Relaxed structures: LiLaVAs2

In LiLaVAs2, the spins of the V atoms were started parallel, alternating in sign from one plane of V to the next, or absent. Indices refer to the conventional cell of the ordered crystal (Pmmm). On the tetragonal axes of the simpler crystal in which Li and V aren't told apart, (001) is of the type {001}, (010) is of the type {100} and (100) is of the type {100}. The atoms, the lattice and the sizes of the moments relaxed in each state.

LiLaVAs2 (Pmmm), spins ferromagnetic, relaxed in PBEsol (VASP):
{"group": "Pmmm", "cell": {"a": 4.044, "b": 4.112, "c": 5.725}, "sites": [["As", "2s", 0.5, 0, 0.2649], ["La", "1g", 0, 0.5, 0.5], ["Li", "1f", 0.5, 0.5, 0], ["V", "1a", 0, 0, 0]]}

LiLaVAs2 (Pmmm), spins ferromagnetic, relaxed in LDA (Quantum ESPRESSO):
{"group": "Pmmm", "cell": {"a": 4.008, "b": 4.052, "c": 5.681}, "sites": [["As", "2s", 0.5, 0, 0.2624], ["La", "1g", 0, 0.5, 0.5], ["Li", "1f", 0.5, 0.5, 0], ["V", "1a", 0, 0, 0]]}

LiLaVAs2 (Pmmm), spins alternating (001) planes, relaxed in PBEsol (VASP):
{"group": "Pmmm", "cell": {"a": 4.058, "b": 4.094, "c": 5.726}, "sites": [["As", "2s", 0.5, 0, 0.2634], ["La", "1g", 0, 0.5, 0.5], ["Li", "1f", 0.5, 0.5, 0], ["V", "1a", 0, 0, 0]]}

LiLaVAs2 (Pmmm), spins alternating (010) planes, relaxed in PBEsol (VASP):
{"group": "Pmmm", "cell": {"a": 4.031, "b": 4.098, "c": 5.782}, "sites": [["As", "2s", 0.5, 0, 0.2647], ["La", "1g", 0, 0.5, 0.5], ["Li", "1f", 0.5, 0.5, 0], ["V", "1a", 0, 0, 0]]}

LiLaVAs2 (Pmmm), spins alternating (100) planes, relaxed in PBEsol (VASP):
{"group": "Pmmm", "cell": {"a": 4.041, "b": 4.106, "c": 5.749}, "sites": [["As", "2s", 0.5, 0, 0.267], ["La", "1g", 0, 0.5, 0.5], ["Li", "1f", 0.5, 0.5, 0], ["V", "1a", 0, 0, 0]]}

LiLaVAs2 (Pmmm), no spin, relaxed in PBEsol (VASP):
{"group": "Pmmm", "cell": {"a": 4.06, "b": 4.068, "c": 5.639}, "sites": [["As", "2r", 0, 0.5, 0.2614], ["La", "1d", 0.5, 0, 0.5], ["Li", "1f", 0.5, 0.5, 0], ["V", "1a", 0, 0, 0]]}

LiLaVAs2 (Pmmm), no spin, relaxed in LDA (Quantum ESPRESSO):
{"group": "Pmmm", "cell": {"a": 4.016, "b": 4.041, "c": 5.597}, "sites": [["As", "2r", 0, 0.5, 0.2604], ["La", "1d", 0.5, 0, 0.5], ["Li", "1f", 0.5, 0.5, 0], ["V", "1a", 0, 0, 0]]}
